Relaxed structures: Rh(001) on Li2O(111) (antifluorite structure)

The metal film is strained to fit the substrate, and the learned potential PET-MAD placed it. DFT then relaxed the substrate's upper half and the film's two nearest planes, with the rest of the film rigid.

The substrate's slab alone (40 Li and 20 O atoms), relaxed in r2SCAN+rVV10:
60
Lattice="4.8386 2.7936 0 -6.4515 5.5872 0 0 0 27.8379" pbc="T T F"
Li -0.005 1.859 5.5
Li 3.221 1.859 5.5
Li -4.843 4.652 5.5
Li -1.618 4.652 5.5
Li 1.608 4.652 5.5
O -3.229 3.721 6.133
O -0.004 3.721 6.133
O 3.222 3.721 6.133
O -4.842 6.515 6.133
O -1.616 6.515 6.133
Li -1.617 2.791 6.797
Li 1.608 2.791 6.797
Li 4.834 2.791 6.797
Li -3.23 5.585 6.797
Li -0.005 5.585 6.797
Li -3.226 3.723 8.118
Li 0 3.723 8.118
Li 3.226 3.723 8.118
Li -4.839 6.516 8.118
Li -1.613 6.516 8.118
O 0.002 0 8.782
O -1.611 2.794 8.782
O 1.615 2.794 8.782
O -3.224 5.588 8.782
O 0.002 5.588 8.782
Li 0 1.862 9.442
Li 3.226 1.862 9.442
Li -4.839 4.656 9.442
Li -1.613 4.656 9.442
Li 1.613 4.656 9.442
Li 0 0 10.759
Li -1.613 2.794 10.759
Li 1.613 2.794 10.759
Li -3.226 5.587 10.759
Li 0 5.587 10.759
O 0.002 1.863 11.419
O -4.836 4.656 11.419
O -1.611 4.656 11.419
O 1.615 4.656 11.419
O -3.224 7.45 11.419
Li 1.614 0.934 12.083
Li -3.225 3.727 12.083
Li 0.001 3.727 12.083
Li 3.227 3.727 12.083
Li -1.612 6.521 12.083
Li -0.002 1.865 13.407
Li 3.223 1.865 13.407
Li -4.841 4.658 13.407
Li -1.615 4.658 13.407
Li 1.611 4.658 13.407
O 1.613 0.936 14.068
O -3.226 3.729 14.068
O 0 3.729 14.068
O 3.226 3.729 14.068
O -1.613 6.523 14.068
Li 0 0.003 14.705
Li -1.613 2.797 14.705
Li 1.613 2.797 14.705
Li -3.226 5.59 14.705
Li 0 5.59 14.705

The strained film alone (24 Rh atoms), relaxed in r2SCAN+rVV10:
24
Lattice="4.8386 2.7936 0 -6.4515 5.5872 0 0 0 27.8379" pbc="T T F"
Rh -0.961 1.58 17.161
Rh 1.459 2.977 17.161
Rh -2.305 3.908 17.161
Rh 0.115 5.305 17.161
Rh -3.649 6.236 17.161
Rh -1.229 7.633 17.161
Rh 0.917 1.115 18.931
Rh 3.336 2.511 18.931
Rh -0.427 3.443 18.931
Rh -4.19 4.374 18.931
Rh 1.992 4.839 18.931
Rh -1.771 5.771 18.931
Rh -0.965 1.58 20.78
Rh 1.455 2.977 20.78
Rh -2.309 3.908 20.78
Rh 0.111 5.305 20.78
Rh -3.653 6.236 20.78
Rh -1.233 7.633 20.78
Rh 0.917 1.115 22.674
Rh 3.336 2.511 22.674
Rh -0.427 3.443 22.674
Rh -4.19 4.374 22.674
Rh 1.992 4.839 22.674
Rh -1.771 5.771 22.674
